Relaxed structures from a DFT study of these cases:
- As in place of one Pt atom 1.0 Å below the Si-terminated PtSi(011) surface; axes b < a < c
- As in place of one Pt atom 4.0 Å below the Si-terminated PtSi(011) surface; axes b < a < c

They can include metastable forms, forms that only their symmetry keeps from distorting, and reference structures, such as a clean host or a free molecule. Many lattices were held, and may come from another functional. Learned potentials proposed many of the starting structures, and made any amorphous part.

A slab (1 As, 31 Pt and 32 Si atoms), relaxed in rev-vdW-DF2 with the first 20 atoms held:
64
Lattice="8.9815 0 0 -1.863 8.7861 0 0 0 24.9" pbc="T T F"
Si 0.197 2.176 5.5
Si 5.962 3.749 5.5
Si 3.756 6.569 5.5
Si 0.54 8.143 5.5
Pt 2.426 1.629 6.359
Pt 6.959 1.682 6.359
Pt 5.985 6.022 6.359
Pt 1.537 6.075 6.359
Pt -0.69 4.241 6.709
Pt 3.758 4.189 6.709
Pt -1.664 8.582 6.709
Pt 2.869 8.634 6.709
Si 4.755 2.121 7.567
Si 1.539 3.695 7.567
Si -0.667 6.514 7.567
Si 5.098 8.088 7.567
Si 1.659 0.991 8.597
Si 7.425 2.565 8.597
Si 5.218 5.384 8.597
Si 2.002 6.958 8.597
Pt 3.855 0.474 9.535
Pt 8.388 0.519 9.487
Pt 2.989 4.917 9.535
Pt 7.41 4.864 9.526
Pt -0.224 7.42 9.742
Pt 5.212 3.031 9.818
Pt 0.728 3.082 9.796
Pt 4.288 7.479 9.819
Si 0.757 5.361 10.637
Si 6.178 0.953 10.7
Si 2.975 2.565 10.657
Si 6.528 6.952 10.662
Si -0.143 1.44 11.699
Si 6.587 4.245 11.734
Si 3.434 5.856 11.757
Si 1.242 8.66 11.756
Pt -0.163 3.744 12.531
Pt -0.989 8.124 12.454
Pt 4.4 3.755 12.622
Pt 3.437 8.149 12.667
Pt 1.23 6.298 12.817
Pt 2.121 1.949 12.867
Pt 5.707 6.336 12.888
Pt 6.7 1.863 12.954
Si 4.407 1.453 13.728
Si 2.094 4.195 13.741
Si -1 5.846 13.691
Si 5.837 8.591 13.879
Si 1.063 0.38 14.772
Si 7.893 3.201 14.853
Si 4.726 4.803 14.908
Si 2.558 7.641 15.048
Pt 5.637 2.602 15.609
Pt 0.258 7.017 15.568
Pt 3.284 0.896 15.697
Pt 1.062 2.638 15.71
Pt 4.844 7.224 15.681
Pt 2.474 5.242 15.815
Pt 6.989 5.282 15.797
Si 6.738 0.708 16.504
Si 7.08 7.692 16.536
Si 3.46 3.143 16.685
Si 0.211 4.795 16.814
As -0.061 1.112 17.538

A slab (1 As, 31 Pt and 32 Si atoms), relaxed in rev-vdW-DF2 with the first 20 atoms held:
64
Lattice="8.9815 0 0 -1.863 8.7861 0 0 0 24.9" pbc="T T F"
Si 0.197 2.176 5.5
Si 5.962 3.749 5.5
Si 3.756 6.569 5.5
Si 0.54 8.143 5.5
Pt 2.426 1.629 6.359
Pt 6.959 1.682 6.359
Pt 5.985 6.022 6.359
Pt 1.537 6.075 6.359
Pt -0.69 4.241 6.709
Pt 3.758 4.189 6.709
Pt -1.664 8.582 6.709
Pt 2.869 8.634 6.709
Si 4.755 2.121 7.567
Si 1.539 3.695 7.567
Si -0.667 6.514 7.567
Si 5.098 8.088 7.567
Si 1.659 0.991 8.597
Si 7.425 2.565 8.597
Si 5.218 5.384 8.597
Si 2.002 6.958 8.597
Pt 3.862 0.476 9.486
Pt 8.394 0.525 9.524
Pt 2.985 4.913 9.536
Pt 7.419 4.866 9.496
Pt 5.216 3.032 9.828
Pt 0.726 3.067 9.761
Pt -0.223 7.432 9.815
Pt 4.29 7.491 9.792
Si 2.978 2.553 10.61
Si 0.743 5.336 10.624
Si 6.529 6.961 10.637
Si 6.174 0.955 10.744
Si -0.169 1.43 11.747
Si 6.591 4.231 11.725
Si 1.197 8.647 11.714
Si 3.426 5.827 11.75
Pt -0.156 3.753 12.504
Pt 4.418 3.728 12.636
Pt 3.384 8.128 12.609
Pt -1.019 8.157 12.61
Pt 2.139 1.928 12.771
Pt 1.185 6.279 12.821
Pt 5.695 6.338 12.793
Pt 6.7 1.846 13.042
Si 2.099 4.169 13.696
Si -1.044 5.839 13.703
Si 4.395 1.462 13.774
Si 5.748 8.557 13.918
Si 1.032 0.385 14.931
Si 7.915 3.1 14.895
Si 4.73 4.595 14.93
Si 2.38 7.503 14.856
Pt 1.196 2.688 15.53
Pt 4.619 7.004 15.498
Pt 0.182 7.042 15.614
Pt 3.393 0.854 15.848
Pt 5.738 2.526 15.778
Pt 2.486 5.157 15.812
Pt 6.956 5.24 15.757
Si 6.565 8.051 16.363
Si 5.576 0.117 16.748
Si 0.195 4.742 16.668
Si 3.458 3.093 16.842
As 7.418 1.28 17.597

A slab (1 As, 31 Pt and 32 Si atoms), relaxed in rev-vdW-DF2 with the first 20 atoms held:
64
Lattice="8.9815 0 0 -1.863 8.7861 0 0 0 24.9" pbc="T T F"
Si 0.197 2.176 5.5
Si 5.962 3.749 5.5
Si 3.756 6.569 5.5
Si 0.54 8.143 5.5
Pt 2.426 1.629 6.359
Pt 6.959 1.682 6.359
Pt 5.985 6.022 6.359
Pt 1.537 6.075 6.359
Pt -0.69 4.241 6.709
Pt 3.758 4.189 6.709
Pt -1.664 8.582 6.709
Pt 2.869 8.634 6.709
Si 4.755 2.121 7.567
Si 1.539 3.695 7.567
Si -0.667 6.514 7.567
Si 5.098 8.088 7.567
Si 1.659 0.991 8.597
Si 7.425 2.565 8.597
Si 5.218 5.384 8.597
Si 2.002 6.958 8.597
Pt 3.863 0.458 9.513
Pt 8.386 0.53 9.514
Pt 2.962 4.903 9.473
Pt 7.442 4.86 9.494
Pt 0.733 3.075 9.826
Pt 5.187 3.054 9.801
Pt -0.221 7.44 9.815
Pt 4.292 7.446 9.844
Si 2.979 2.563 10.65
Si 0.762 5.35 10.645
Si 6.546 6.957 10.586
Si 6.154 0.949 10.662
Si 6.713 4.051 11.662
Si 3.386 5.869 11.695
Si 1.181 8.657 11.738
Si -0.135 1.413 11.755
Pt 3.402 8.173 12.65
Pt -0.071 3.65 12.707
Pt 4.443 3.912 12.708
Pt -1.039 8.218 12.706
Pt 2.233 1.942 12.846
Pt 6.632 1.9 12.848
As 6.035 6.216 12.839
Pt 1.224 6.31 12.804
Si 4.423 1.494 13.775
Si 2.171 4.208 13.773
Si 5.614 8.497 13.83
Si -0.845 5.751 13.882
Si 1.238 0.309 14.977
Si 8.02 3.114 15.003
Si 2.633 7.527 14.952
Si 4.797 4.697 15.092
Pt 1.33 2.643 15.647
Pt 5.749 2.557 15.674
Pt 0.342 6.973 15.671
Pt 4.88 7.038 15.828
Pt 3.501 0.825 15.859
Pt 7.973 0.806 15.886
Pt 2.549 5.229 15.892
Pt 7.067 5.196 15.942
Si 5.709 0.318 16.852
Si 3.511 3.104 16.857
Si 0.347 4.679 16.874
Si 7.144 7.513 16.863
